Relaxed crystal structures

AgPtAsS2 (Cmc21), relaxed in r2SCAN+rVV10:
{"group": "Cmc2_1", "cell": {"a": 3.767, "b": 17.193, "c": 5.909}, "sites": [["Ag", "4a", 0, 0.0372, 0], ["Pt", "4a", 0, 0.316, 0.0097], ["As", "4a", 0, 0.2678, 0.4016], ["S", "4a", 0, 0.0987, 0.6113], ["S", "4a", 0, 0.3701, 0.6375]]}

BiAsTeSe2 (R3m), relaxed in r2SCAN+rVV10:
{"group": "R3m", "cell": {"a": 4.049, "c": 29.335}, "sites": [["Bi", "3a", 0, 0, 0], ["As", "3a", 0, 0, 0.21], ["Te", "3a", 0, 0, 0.8235], ["Se", "3a", 0, 0, 0.3888], ["Se", "3a", 0, 0, 0.601]]}

As2TeSe2 (C2/m), relaxed in r2SCAN+rVV10:
{"group": "C2/m", "cell": {"a": 14.327, "b": 3.842, "c": 9.507, "beta": 94.86}, "sites": [["As", "4i", 0.1178, 0, 0.4333], ["As", "4i", 0.2952, 0, 0.8632], ["Te", "4i", 0.4738, 0, 0.7213], ["Se", "4i", 0.1373, 0, 0.9653], ["Se", "4i", 0.2662, 0, 0.3298]]}

As2TeSe2 (R3m), relaxed in r2SCAN+rVV10:
{"group": "R3m", "cell": {"a": 3.866, "c": 28.671}, "sites": [["As", "3a", 0, 0, 0], ["As", "3a", 0, 0, 0.214], ["Te", "3a", 0, 0, 0.8231], ["Se", "3a", 0, 0, 0.3827], ["Se", "3a", 0, 0, 0.6081]]}

As2TeSe2 (R3m), relaxed in r2SCAN:
{"group": "R3m", "cell": {"a": 3.88, "c": 29.555}, "sites": [["As", "3a", 0, 0, 0], ["As", "3a", 0, 0, 0.2169], ["Te", "3a", 0, 0, 0.8277], ["Se", "3a", 0, 0, 0.381], ["Se", "3a", 0, 0, 0.6093]]}
